Relaxed surfaces of SnMn2Ni (F-43m)

Miller indices refer to the conventional cell with roughly a = 6.2 Å. A slab's termination, or an adsorbate's site, needn't be the most stable one. Unless it was free, the lattice is the bulk crystal's, which may come from another functional.

A (110) slab (10 Mn, 5 Ni and 5 Sn atoms, net moment 0.7 μB), relaxed in r2SCAN:
20
Lattice="4.3776 0 0 0 6.1909 0 0 0 23.0353" pbc="T T F"
Mn 2.189 1.599 6.88
Sn 0 6.134 6.906
Mn 0 3.115 7.177
Ni 2.189 4.658 7.393
Mn 0 4.699 9.238
Mn 2.189 0.061 9.304
Sn 2.189 3.032 9.336
Ni 0 1.506 9.377
Mn 2.189 1.53 11.518
Mn 0 3.106 11.518
Ni 2.189 4.62 11.518
Sn 0 6.144 11.518
Mn 2.189 0.061 13.732
Ni 0 1.506 13.658
Sn 2.189 3.032 13.7
Mn 0 4.699 13.797
Ni 2.189 4.658 15.642
Mn 0 3.115 15.859
Sn 0 6.134 16.129
Mn 2.189 1.599 16.156

A (311) slab (12 Mn, 6 Ni and 6 Sn atoms, net moment 0.7 μB), relaxed in r2SCAN with the first 10 atoms held:
24
Lattice="4.3776 0 0 -2.1888 7.2595 0 0 0 25.0131" pbc="T T F"
Sn 0 3.96 10.407
Mn 0 1.32 10.873
Mn 2.189 5.94 11.34
Ni 2.189 3.3 11.807
Sn 2.189 0.66 12.273
Mn 0 5.28 12.74
Mn 0 2.64 13.207
Ni 0 0 13.673
Sn 2.189 4.62 14.14
Mn 2.189 1.98 14.607
Mn 2.189 1.481 7.228
Mn 0 5.39 7.865
Ni 0 2.562 8.255
Mn 2.189 4.072 8.303
Sn 2.189 7.127 8.429
Mn 2.189 1.923 9.668
Ni 0 6.612 10.073
Mn 0 6.582 14.903
Ni 0 4.028 15.303
Mn 2.189 6.587 16.344
Ni 2.189 0.78 16.838
Sn 0 1.998 16.84
Mn 2.189 3.777 16.906
Sn 0 5.514 17.666

A (331) slab (32 Mn, 16 Ni and 16 Sn atoms, net moment 2.5 μB), relaxed in r2SCAN with the first 22 atoms held:
64
Lattice="8.7553 0 0 2.1888 9.5409 0 0 0 25.6424" pbc="T T F"
Ni 2.189 5.524 11.046
Ni 6.566 5.524 11.046
Mn 4.378 4.017 11.401
Mn 8.755 4.017 11.401
Mn 2.189 2.511 11.756
Mn 6.566 2.511 11.756
Sn 4.378 1.004 12.111
Sn 8.755 1.004 12.111
Ni 4.378 9.039 12.466
Ni 8.755 9.039 12.466
Mn 2.189 7.532 12.821
Mn 6.566 7.532 12.821
Mn 4.378 6.026 13.176
Mn 8.755 6.026 13.176
Sn 2.189 4.519 13.531
Sn 6.566 4.519 13.531
Ni 4.378 3.013 13.886
Ni 8.755 3.013 13.886
Mn 2.189 1.506 14.241
Mn 6.566 1.506 14.241
Mn 0 0 14.597
Mn 4.378 0 14.597
Sn 2.172 8.374 6.755
Mn 4.363 2.591 7.514
Mn 1.472 0.979 7.654
Mn 7.256 0.979 7.652
Sn 6.561 9.41 7.695
Ni 8.723 8.045 8.441
Ni 4.383 8.065 8.429
Mn 6.546 6.567 8.591
Mn 4.365 5.136 8.652
Mn 2.178 6.488 8.698
Mn 8.736 5.149 8.781
Sn 2.156 3.488 9.104
Sn 6.567 3.49 9.107
Mn 2.177 8.991 9.53
Ni 8.739 2.004 9.603
Ni 4.365 2.07 9.858
Mn 2.301 0.549 10.044
Mn 6.431 0.555 10.041
Mn 6.558 8.476 10.294
Sn 4.273 7.042 10.725
Sn 8.865 7.081 10.755
Sn 8.772 7.952 14.922
Sn 4.366 7.989 14.96
Ni 6.568 6.55 15.193
Ni 2.199 6.491 15.252
Mn 8.725 5.034 15.564
Mn 4.428 5.082 15.57
Mn 2.279 3.474 16.032
Mn 6.506 3.34 16.212
Ni 6.575 0.34 16.484
Ni 2.195 0.438 16.587
Sn 8.729 1.818 16.716
Sn 4.432 1.708 16.945
Mn 6.564 8.428 17.009
Mn 2.199 8.48 17.026
Mn 4.381 7.112 17.623
Mn 8.757 7.119 17.59
Ni 4.297 4.156 17.734
Ni 8.834 4.178 17.744
Sn 6.568 5.528 17.854
Sn 2.19 5.582 17.987
Mn 2.158 2.632 18.391

A (210) slab (32 Mn, 16 Ni and 16 Sn atoms, net moment 3.9 μB), relaxed in r2SCAN with the first 20 atoms held:
64
Lattice="7.5823 0 0 -2.5274 11.303 0 0 0 25.3547" pbc="T T F"
Mn 2.527 2.261 11.293
Sn 3.791 5.086 11.293
Mn 5.055 7.912 11.293
Sn -1.264 10.738 11.293
Mn 0 1.695 11.985
Ni 1.264 4.521 11.985
Mn 2.527 7.347 11.985
Ni 3.791 10.173 11.985
Sn 5.055 1.13 12.677
Mn 6.319 3.956 12.677
Sn 0 6.782 12.677
Mn 1.264 9.608 12.677
Ni 2.527 0.565 13.369
Mn 3.791 3.391 13.369
Ni 5.055 6.217 13.369
Mn -1.264 9.042 13.369
Mn 0 0 14.062
Sn 1.264 2.826 14.062
Mn 2.527 5.652 14.062
Sn 3.791 8.477 14.062
Sn 0.037 0.171 7.242
Mn 1.166 2.836 7.269
Mn 2.071 6.173 7.521
Mn 6.209 2.455 7.741
Ni -0.044 4.977 8.167
Ni 2.619 11.02 8.222
Sn 3.641 1.806 8.282
Sn -1.14 7.315 8.26
Mn 4.901 4.661 8.436
Mn -0.13 10.249 8.475
Mn 4.877 9.428 9.039
Mn 2.396 4.083 9.19
Ni 1.328 1.214 9.391
Ni 3.785 6.761 9.363
Sn 2.276 8.867 9.594
Mn 6.44 0.61 9.976
Sn -0.091 3.366 10.033
Mn 1.198 6.28 9.985
Mn 3.872 0.047 10.449
Mn 6.271 5.743 10.494
Ni 4.965 2.814 10.585
Ni -0.09 8.485 10.668
Ni 6.378 2.201 14.68
Mn -0.093 5.163 14.864
Ni 1.35 7.81 14.857
Mn 2.661 10.77 14.898
Sn 0.053 10.108 15.322
Mn 3.851 1.639 15.373
Mn -1.266 7.5 15.361
Sn 5.042 4.174 15.774
Ni 5.098 9.82 16.001
Ni 2.495 3.772 16.056
Mn 1.319 1.103 16.189
Mn 3.916 6.595 16.216
Mn 0.053 3.349 16.87
Mn 2.841 9.034 16.942
Sn 6.278 0.715 17.111
Ni -1.132 5.887 17.089
Sn 1.452 5.915 17.098
Ni 1.296 11.138 17.186
Mn 0.339 8.379 17.51
Mn 3.186 2.136 17.871
Sn 5.26 8.046 18.106
Mn -1.122 10.626 18.072
